Relaxed surfaces of Fe2CoB2 (Cmmm)

Miller indices refer to the conventional cell with roughly a = 2.9 Å, b = 10.3 Å, c = 2.9 Å. A slab's termination, or an adsorbate's site, needn't be the most stable one. Unless it was free, the lattice is the bulk crystal's, which may come from another functional.

A (111) slab (12 B, 6 Co and 12 Fe atoms, net moment 39.7 μB), relaxed in r2SCAN:
30
Lattice="4.1122 0 0 -1.0267 5.357 0 0 0 25.0473" pbc="T T F"
B 3.076 2.924 7.09
Fe 1.064 3.567 7.316
B 0.017 1.695 7.613
Co 3.093 4.934 7.627
Fe 2.086 1.059 7.758
B 1.003 2.415 9.042
Fe 3.092 3.098 9.236
Co 1.025 4.558 9.519
Fe -0.011 0.67 9.763
B 2.044 1.314 9.912
B 3.067 2.078 11.12
Fe 1.011 2.718 11.219
Co 3.072 4.174 11.523
Fe 2.044 0.272 11.798
B -0.012 0.898 11.931
B 1.023 1.697 13.117
Fe 3.079 2.323 13.249
Co 1.024 3.778 13.524
Fe 3.085 5.234 13.828
B 2.055 0.517 13.927
B 3.079 1.281 15.135
Fe 1.022 1.925 15.285
Co 3.071 3.394 15.529
Fe 1.004 4.854 15.812
B 0.007 0.18 16.005
Fe 3.037 1.536 17.289
B 0.994 0.9 17.434
Co 1.003 3.018 17.42
Fe 3.032 4.385 17.732
B 1.02 5.029 17.957

A (101) slab (22 B, 11 Co and 22 Fe atoms, net moment 72.9 μB), relaxed in r2SCAN:
55
Lattice="4.1122 0 0 0 10.5149 0 0 0 24.4204" pbc="T T F"
B 3.094 3.194 7.09
B 3.094 7.321 7.09
Fe 0.993 3.858 7.181
Fe 0.993 6.657 7.181
Co 3.079 5.257 7.268
B 2.04 2.088 7.833
B 2.04 8.427 7.833
Fe 4.083 1.473 8.098
Fe 4.083 9.042 8.098
Co 2.041 0 8.215
B 1.05 3.053 9.093
B 1.05 7.462 9.093
Fe 3.072 3.757 9.168
Co 1.025 5.257 9.194
Fe 3.072 6.758 9.168
Co 0.007 0 10.137
Fe 2.07 1.478 10.12
Fe 2.07 9.037 10.12
B 0.012 2.131 10.165
B 0.012 8.384 10.165
B 3.097 3.113 11.211
Fe 1.04 3.759 11.179
Co 3.092 5.257 11.207
Fe 1.04 6.756 11.179
B 3.097 7.402 11.211
Co 2.061 0 12.21
Fe 0.005 1.458 12.21
B 2.061 2.095 12.21
B 2.061 8.42 12.21
Fe 0.005 9.057 12.21
B 1.026 3.113 13.21
Fe 3.083 3.759 13.242
Co 1.031 5.257 13.213
Fe 3.083 6.756 13.242
B 1.026 7.402 13.21
Co 0.003 0 14.284
Fe 2.053 1.478 14.3
B 4.111 2.131 14.255
B 4.111 8.384 14.255
Fe 2.053 9.037 14.3
Co 3.097 5.257 15.227
B 3.073 3.053 15.327
Fe 1.051 3.757 15.253
Fe 1.051 6.758 15.253
B 3.073 7.462 15.327
Co 2.082 0 16.206
Fe 0.04 1.473 16.322
Fe 0.04 9.042 16.322
B 2.083 2.088 16.587
B 2.083 8.427 16.587
Fe 3.13 3.858 17.239
Co 1.043 5.257 17.153
Fe 3.13 6.657 17.239
B 1.028 3.194 17.33
B 1.028 7.321 17.33

A (131) slab (24 B, 12 Co and 24 Fe atoms, net moment 80.4 μB), relaxed in r2SCAN:
60
Lattice="4.1122 0 0 2.0641 12.1906 0 0 0 24.7808" pbc="T T F"
Co 2.062 11.12 7.305
B 3.064 2.252 7.816
B 4.106 8.284 7.773
Fe 2.081 0.344 7.915
Fe 3.131 6.362 7.908
B 4.126 0.932 7.965
B 5.142 6.984 8.089
Fe 1.054 2.811 8.211
Fe 2.104 8.836 8.17
Co 4.117 10.128 8.714
Co 3.072 3.992 8.898
B 0.995 1.133 9.524
Fe 1.018 5.312 9.493
B 2.03 7.219 9.533
Fe 2.05 11.417 9.596
Fe 3.086 1.692 9.919
B 3.076 5.853 9.922
Fe 4.119 7.819 9.919
B 4.102 11.953 9.936
Co 1.023 2.965 10.636
Co 2.054 9.071 10.612
B 3.063 0.09 11.338
B 4.119 6.179 11.305
Fe 4.107 10.35 11.344
Fe 3.083 4.26 11.373
Fe 1.014 0.659 11.64
Fe 2.054 6.745 11.63
B 1.033 4.812 11.672
B 2.048 10.906 11.7
Co 3.076 1.938 12.394
Co 4.111 8.025 12.387
B 2.042 5.151 13.108
Fe 2.061 9.304 13.141
B 3.091 11.247 13.081
Fe 1.021 3.218 13.15
Fe 4.104 5.703 13.408
B 4.124 9.874 13.443
Fe 5.144 11.804 13.437
B 3.068 3.784 13.476
Co 2.051 6.998 14.144
Co 1.02 0.892 14.169
B 5.149 10.201 14.844
Fe 3.068 2.144 14.862
B 4.11 4.11 14.858
Fe 4.101 8.271 14.862
B 1.045 2.744 15.248
Fe 3.089 10.737 15.185
Fe 2.057 4.651 15.288
B 2.08 8.83 15.257
Co 4.115 5.971 15.882
Co 5.134 12.026 16.067
Fe 0.971 1.128 16.611
Fe 2.02 7.153 16.57
B 2.045 2.979 16.692
B 3.061 9.031 16.815
Fe 4.056 3.601 16.873
Fe 5.106 9.62 16.866
B 3.081 1.679 17.008
B 4.123 7.711 16.965
Co 3.077 11.034 17.476

A (010) slab (4 B, 2 Co and 4 Fe atoms, net moment 12.7 μB), relaxed in r2SCAN with the first 4 atoms held:
10
Lattice="2.9096 0 0 0 2.9058 0 0 0 23.1741" pbc="T T F"
Fe 0 1.453 9.366
Co 1.455 0 10.847
Fe 0 1.453 12.327
B 1.455 0 12.978
Fe 0 0 7.238
B 1.455 1.453 7.589
B 1.455 0 8.677
B 1.455 1.453 13.928
Fe 0 0 14.705
Co 1.455 1.453 16.018
